Relaxed structures from a DFT study of a Ge dangling bond (backed by three Ge) near the interface of Al2O3 on Ge(001)

They can include metastable forms and reference structures, such as a clean host or a free molecule. Learned potentials proposed many of the starting structures, and made any amorphous part.

A reaction's end (Al52Ge96H5O90, charge +1), relaxed in HSE06:
243
Lattice="11.3521 0 0 0 11.3521 0 0.9681 0.4424 29.8057" pbc="T T T"
O 8.523 8.745 0.086
Ge 4.998 10.567 0.434
Ge 2.048 1.962 0.527
Ge 4.378 4.238 0.484
Ge 7.455 1.43 0.673
Ge 10.589 4.886 0.738
Ge 1.067 6.554 0.811
Ge 7.459 7.454 0.822
Ge 9.869 9.714 0.865
Ge 3.341 0.323 1.897
Ge 5.962 2.944 1.914
Ge 0.298 3.049 1.928
Ge 3.07 5.753 1.955
Ge 5.83 8.805 1.98
Ge 8.84 5.865 2.101
Ge 0.232 8.485 2.072
Ge 8.769 0.082 2.172
Ge 1.748 10.133 3.218
Ge 4.463 7.266 3.331
Ge 10.278 1.567 3.382
Ge 7.33 4.418 3.364
Ge 4.628 1.606 3.499
Ge 1.757 4.323 3.466
Ge 7.333 10.02 3.531
Ge 10.182 7.242 3.62
Ge 0.357 0.148 4.772
Ge 8.795 2.989 4.775
Ge 5.929 5.866 4.776
Ge 3.079 8.696 4.759
Ge 5.981 0.144 4.904
Ge 3.158 2.959 4.902
Ge 0.312 5.761 4.867
Ge 8.766 8.667 4.963
Ge 10.213 4.373 6.248
Ge 1.696 7.257 6.235
Ge 4.517 10.066 6.236
Ge 10.248 10.121 6.245
Ge 1.728 1.535 6.28
Ge 7.414 1.579 6.269
Ge 4.556 4.44 6.252
Ge 7.339 7.22 6.292
Ge 3.14 0.118 7.683
Ge 8.838 0.17 7.685
Ge 0.278 2.967 7.667
Ge 5.974 3.006 7.662
Ge 3.126 5.845 7.661
Ge 8.806 5.807 7.658
Ge 0.269 8.66 7.657
Ge 5.93 8.666 7.675
Ge 4.557 1.563 9.089
Ge 10.242 1.57 9.118
Ge 1.701 4.408 9.083
Ge 7.41 4.399 9.075
Ge 4.533 7.248 9.092
Ge 10.208 7.233 9.1
Ge 1.699 10.063 9.063
Ge 7.381 10.086 9.079
Ge 6.002 0.175 10.523
Ge 3.088 2.947 10.503
Ge 8.811 2.996 10.504
Ge 5.992 5.829 10.453
Ge 11.646 5.827 10.533
Ge 3.082 8.645 10.477
Ge 8.782 8.658 10.515
Ge 11.686 11.498 10.487
Ge 4.561 4.404 11.809
Ge 4.482 10.095 11.84
Ge 10.257 4.354 11.943
Ge 7.351 7.225 11.941
Ge 10.229 10.123 11.864
Ge 1.687 1.53 12
Ge 7.423 1.614 11.967
Ge 1.693 7.282 11.973
Ge 3.187 5.79 13.247
Ge 8.997 0.267 13.338
Ge 5.919 3.044 13.305
Ge 8.793 5.754 13.317
Ge 5.818 8.649 13.256
Ge 11.642 8.811 13.358
Ge 3.139 11.436 13.39
Ge 11.559 2.874 13.456
Ge 7.251 10.278 14.367
Ge 1.874 4.262 14.625
Ge 10.333 7.17 14.616
Ge 4.668 1.472 14.734
Ge 7.436 4.304 14.786
Ge 4.475 7.209 14.772
H 8.216 9.107 14.928
Ge 1.663 10.163 14.941
Ge 10.138 1.647 15.166
Ge 0.52 5.803 15.859
Ge 6.487 0.504 16.006
Ge 6.251 6.035 16.007
Ge 3.135 2.752 16.132
Ge 8.846 8.255 16.229
Ge 2.782 8.354 16.178
Ge 7.942 2.488 16.403
Ge 0.578 0.443 16.576
O 7.47 7.217 16.667
O 1.516 7.045 16.836
H 11.073 5.163 17.006
O 1.774 1.9 17.098
H 5.991 11.368 17.349
O 6.388 3.147 17.377
O 9.045 9.493 17.369
O 3.594 9.12 17.477
O 3.589 3.532 17.657
O 5.774 5.849 17.733
O 8.709 2.33 18.068
O 11.681 10.977 18.069
O 6.464 9.122 18.234
Al 5.245 4.213 18.419
Al 1.838 3.144 18.591
Al 0.998 6.746 18.612
Al 6.557 7.33 18.611
Al 4.768 9.169 18.72
O 1.694 5.08 18.808
Al 7.049 2.397 18.987
O 11.406 3.053 18.987
Al 8.317 9.35 19.014
O 5.804 1.229 19.165
O 1.25 8.327 19.175
O 10.746 6.193 19.321
O 8.138 7.545 19.374
Al 11.685 9.779 19.39
Al 9.863 2.211 19.559
O 5.029 7.668 19.604
O 6.58 3.927 19.738
O 4.358 4.774 19.837
O 10.046 9.141 19.813
O 4.446 10.395 19.941
Al 11.187 4.566 20.04
O 7.7 10.643 20.059
O 2.488 3.005 20.236
Al 6.018 11.287 20.225
Al 2.703 4.916 20.347
Al 9.786 7.419 20.338
O 8.101 1.878 20.355
O 10.256 0.685 20.563
O 9.756 3.727 20.685
O 1.348 10.689 20.697
O 2.938 6.566 21.095
Al 3.086 10.471 21.105
Al 5.613 4.415 21.154
O 1.049 4.957 21.276
Al 4.508 7.489 21.302
Al 8.53 11.656 21.369
Al 8.398 3.107 21.622
Al 11.612 0.434 21.665
O 5.645 6.117 21.703
O 11.148 7.357 21.714
O 8.761 6.973 21.816
Al 2.715 2.382 21.887
Al 1.379 6.597 21.935
O 3.443 0.647 22.02
O 3.5 8.984 22.016
O 6.259 11.528 21.99
O 4.555 3.29 22.071
O 6.234 8.499 22.116
O 0.961 1.887 22.328
O 7.25 4.208 22.334
Al 7.061 6.967 22.297
O 8.809 1.662 22.582
O 8.488 10.326 22.683
Al 4.903 0.595 23.066
Al 10.022 7.091 23.062
Al 6.753 9.851 23.123
O 11.268 10.877 23.161
O 2.567 3.241 23.504
O 1.688 6.694 23.593
Al 4.288 3.447 23.822
Al 3.845 9.061 23.774
O 5.106 10.369 23.86
O 7.388 6.428 23.957
Al 9.755 10.238 23.975
Al 0.888 2.685 24.059
Al 7.099 4.574 24.101
O 10.368 5.774 24.232
O 9.995 8.445 24.177
O 4.819 1.816 24.319
Al 8.859 1.826 24.299
O 10.288 2.885 24.425
O 4.423 7.581 24.377
O 5.293 4.764 24.527
O 7.363 2.755 24.556
O 2.582 10.015 24.647
Al 1.038 10.904 24.571
Al 12.109 5.916 24.735
O 7.121 9.102 24.841
O 9.02 11.552 24.99
O 1.308 1.226 25.056
O 0.86 4.231 25.185
Al 9.922 4.385 25.392
Al 4.885 6.332 25.442
Al 7.628 7.453 25.381
O 11.204 10.056 25.585
O 8.145 4.697 25.667
Al 10.705 8.248 25.941
Al 5.167 1.455 26.063
O 12.007 6.977 26.144
O 6.571 11.717 26.176
Al 7.297 3.222 26.313
Al 6.409 9.963 26.275
O 9.032 7.628 26.41
Al 3.232 10.145 26.374
O 3.707 0.577 26.471
O 6.323 6.874 26.474
O 2.745 3.094 26.678
O 3.751 5.872 26.722
Al 8.388 11.659 26.722
Al 2.106 1.437 26.76
O 5.663 2.956 26.82
O 8.517 2.129 26.871
Al 0.893 3.832 26.961
O 10.436 4.047 27.047
O 2.746 8.505 26.97
O 4.865 9.598 26.955
O 1.677 10.968 27.224
Al 2.13 6.835 27.272
O 7.902 9.95 27.323
Al 11.248 10.563 27.436
O 11.919 2.159 27.485
Al 3.428 4.355 27.627
O 9.967 11.731 27.581
O 10.692 8.9 27.653
Al 10.125 2.264 27.756
O 1.75 5.09 27.87
Al 8.966 8.656 27.938
Al 6.378 6.824 28.283
Al 3.868 8.613 28.435
O 6.224 5.196 28.891
O 7.987 7.461 28.907
H 5.527 10.514 28.89
O 2.576 1.359 29.013
O 2.538 7.321 28.976
Al 2.12 11.037 28.991
O 5.236 7.793 29.072
H 10.968 5.041 29.176
O 11.759 10.779 29.299
O 9.567 2.597 29.409
O 3.937 3.774 29.38
O 3.283 9.921 29.452
O 7.284 0.75 29.695

A reaction's end (Al52Ge96H5O90, charge +1), relaxed in HSE06:
243
Lattice="11.3521 0 0 0 11.3521 0 0.9681 0.4424 29.8057" pbc="T T T"
O 8.53 8.735 0.075
Ge 5.006 10.558 0.442
Ge 2.05 1.954 0.521
Ge 4.382 4.232 0.484
Ge 7.456 1.425 0.671
Ge 10.595 4.879 0.745
Ge 1.072 6.548 0.812
Ge 7.464 7.446 0.821
Ge 9.873 9.706 0.863
Ge 3.342 0.315 1.896
Ge 5.966 2.937 1.916
Ge 0.304 3.038 1.929
Ge 3.073 5.745 1.959
Ge 5.839 8.795 1.986
Ge 8.843 5.856 2.103
Ge 0.235 8.478 2.074
Ge 8.772 0.074 2.172
Ge 1.753 10.122 3.223
Ge 4.47 7.255 3.337
Ge 10.285 1.554 3.385
Ge 7.336 4.408 3.369
Ge 4.629 1.598 3.501
Ge 1.761 4.313 3.47
Ge 7.34 10.008 3.537
Ge 10.184 7.233 3.623
Ge 0.361 0.135 4.78
Ge 8.803 2.974 4.778
Ge 5.934 5.853 4.783
Ge 3.084 8.684 4.763
Ge 5.981 0.132 4.906
Ge 3.16 2.949 4.909
Ge 0.314 5.75 4.872
Ge 8.77 8.654 4.974
Ge 1.702 7.244 6.239
Ge 4.516 10.057 6.244
Ge 1.732 1.522 6.291
Ge 7.423 1.56 6.268
Ge 4.561 4.427 6.261
Ge 10.219 4.358 6.257
Ge 7.343 7.203 6.305
Ge 10.255 10.107 6.255
Ge 8.845 0.156 7.695
Ge 0.285 2.955 7.681
Ge 5.979 2.979 7.659
Ge 3.131 5.835 7.67
Ge 8.804 5.778 7.674
Ge 0.277 8.643 7.666
Ge 5.935 8.66 7.68
Ge 3.136 11.454 7.701
Ge 4.573 1.539 9.098
Ge 10.243 1.561 9.133
Ge 1.718 4.391 9.098
Ge 7.403 4.36 9.086
Ge 10.215 7.211 9.101
Ge 4.532 7.25 9.096
Ge 1.689 10.052 9.088
Ge 7.392 10.07 9.092
Ge 5.983 5.81 10.434
Ge 3.123 2.933 10.515
Ge 8.796 2.954 10.534
Ge 11.65 5.807 10.537
Ge 3.09 8.648 10.499
Ge 8.784 8.624 10.519
Ge 6.014 11.506 10.544
Ge 11.669 11.486 10.518
Ge 4.587 4.397 11.831
Ge 10.23 4.35 11.938
Ge 7.359 7.164 11.923
Ge 4.514 10.073 11.875
Ge 10.203 10.099 11.891
Ge 1.73 1.504 12.001
Ge 7.41 1.579 12.027
Ge 1.691 7.276 11.97
Ge 3.16 5.765 13.238
Ge 5.852 8.581 13.242
Ge 8.813 5.758 13.349
Ge 11.58 2.876 13.395
Ge 5.972 3.085 13.359
Ge 11.618 8.771 13.356
Ge 3.205 11.453 13.429
Ge 8.872 11.476 13.416
Ge 1.75 4.34 14.625
Ge 7.324 9.963 14.562
Ge 4.505 7.136 14.743
Ge 10.188 7.304 14.682
Ge 4.686 1.56 14.781
Ge 7.56 4.25 14.878
Ge 1.719 10.106 14.898
Ge 10.321 1.434 15.021
H 6.418 10.672 15.603
Ge 11.751 5.904 15.845
Ge 6.304 6.006 15.994
Ge 8.558 8.537 16.037
Ge 3.032 2.829 16.062
Ge 2.822 8.31 16.149
Ge 8.374 2.263 16.222
Ge 0.681 0.356 16.554
Ge 6.192 1.067 16.687
O 7.437 7.237 16.711
O 1.518 7.052 16.829
H 11.046 5.223 17.032
O 1.75 1.877 17.067
O 9.086 9.492 17.368
O 6.035 2.909 17.53
O 3.59 9.134 17.452
O 3.459 3.583 17.636
O 5.758 5.817 17.708
O 8.731 2.457 18.045
O 11.689 10.997 18.081
O 6.48 9.176 18.235
Al 5.14 4.253 18.405
Al 6.6 7.346 18.539
Al 1.815 3.162 18.566
Al 0.981 6.767 18.592
Al 4.781 9.175 18.671
O 1.653 5.097 18.847
Al 7.104 2.537 18.973
O 11.406 3.074 18.978
Al 8.353 9.365 18.976
H 4.897 1.455 19.17
O 1.262 8.334 19.182
O 10.74 6.218 19.334
O 8.133 7.582 19.392
Al 11.69 9.779 19.378
Al 9.883 2.247 19.547
O 5.761 1.361 19.572
O 5.04 7.679 19.56
O 6.6 4.039 19.695
O 10.055 9.169 19.831
O 4.331 4.766 19.86
O 4.458 10.427 19.901
Al 11.201 4.598 20.033
O 7.729 10.683 20.038
O 2.496 2.979 20.211
O 8.102 1.909 20.317
Al 9.778 7.44 20.335
Al 6.056 11.146 20.343
Al 2.675 4.916 20.361
O 10.271 0.716 20.558
O 9.771 3.743 20.685
O 1.362 10.7 20.686
Al 5.632 4.446 21.148
O 2.928 6.575 21.081
Al 3.088 10.469 21.098
Al 4.497 7.483 21.25
O 1.05 4.947 21.305
Al 8.591 11.662 21.363
Al 8.413 3.125 21.616
Al 11.632 0.442 21.657
O 5.647 6.149 21.69
O 11.154 7.37 21.716
O 8.769 6.976 21.814
Al 2.726 2.387 21.881
Al 1.376 6.605 21.937
O 3.469 0.644 22.005
O 3.531 8.99 21.993
O 4.573 3.302 22.057
O 6.271 8.547 22.091
O 6.272 11.477 22.057
O 0.981 1.891 22.321
O 7.248 4.219 22.311
Al 7.068 7.002 22.28
O 8.805 1.674 22.563
O 8.524 10.333 22.671
Al 4.892 0.568 23.103
Al 10.027 7.095 23.058
Al 6.78 9.859 23.152
O 11.287 10.886 23.151
O 2.586 3.243 23.494
O 1.703 6.706 23.591
Al 4.307 3.448 23.811
Al 3.847 9.045 23.77
O 7.389 6.441 23.94
O 5.102 10.348 23.893
Al 9.781 10.24 23.977
Al 0.903 2.691 24.055
Al 7.106 4.589 24.084
O 10.38 5.776 24.222
O 10.002 8.446 24.175
O 4.824 1.815 24.32
Al 8.865 1.832 24.289
O 10.297 2.89 24.404
O 4.433 7.568 24.365
O 7.37 2.768 24.53
O 5.304 4.766 24.517
O 2.584 10.009 24.635
Al 1.049 10.911 24.572
Al 12.121 5.921 24.729
O 7.139 9.104 24.843
O 9.023 11.556 24.973
O 1.322 1.232 25.051
O 0.873 4.234 25.174
Al 9.931 4.388 25.377
Al 4.891 6.328 25.441
Al 7.636 7.447 25.379
O 8.153 4.707 25.647
O 11.2 10.065 25.57
Al 10.707 8.248 25.938
Al 5.173 1.455 26.068
O 12.011 6.98 26.138
O 6.578 11.715 26.166
Al 7.306 3.229 26.293
Al 6.414 9.962 26.279
O 9.039 7.625 26.408
Al 3.239 10.142 26.368
O 3.713 0.576 26.465
O 6.33 6.869 26.468
O 2.752 3.096 26.678
O 3.754 5.87 26.718
Al 8.395 11.659 26.709
Al 2.115 1.44 26.77
O 8.531 2.133 26.833
O 5.678 2.957 26.808
O 4.87 9.595 26.95
Al 0.898 3.834 26.954
O 10.441 4.049 27.031
O 2.752 8.503 26.962
O 1.679 10.967 27.214
Al 2.131 6.836 27.272
O 7.912 9.952 27.316
Al 11.251 10.568 27.433
O 11.92 2.162 27.477
Al 3.427 4.359 27.632
O 10.698 8.904 27.642
O 9.97 11.735 27.569
Al 10.126 2.268 27.746
O 1.75 5.093 27.863
Al 8.973 8.655 27.942
Al 6.382 6.818 28.281
Al 3.869 8.608 28.433
O 6.223 5.191 28.886
O 7.989 7.457 28.901
H 5.535 10.499 28.899
O 2.578 1.358 28.995
O 2.538 7.321 28.974
Al 2.12 11.034 28.986
O 5.238 7.789 29.062
H 10.977 5.035 29.181
O 11.759 10.778 29.292
O 9.554 2.595 29.391
O 3.938 3.771 29.375
O 3.285 9.921 29.442
O 7.287 0.743 29.692
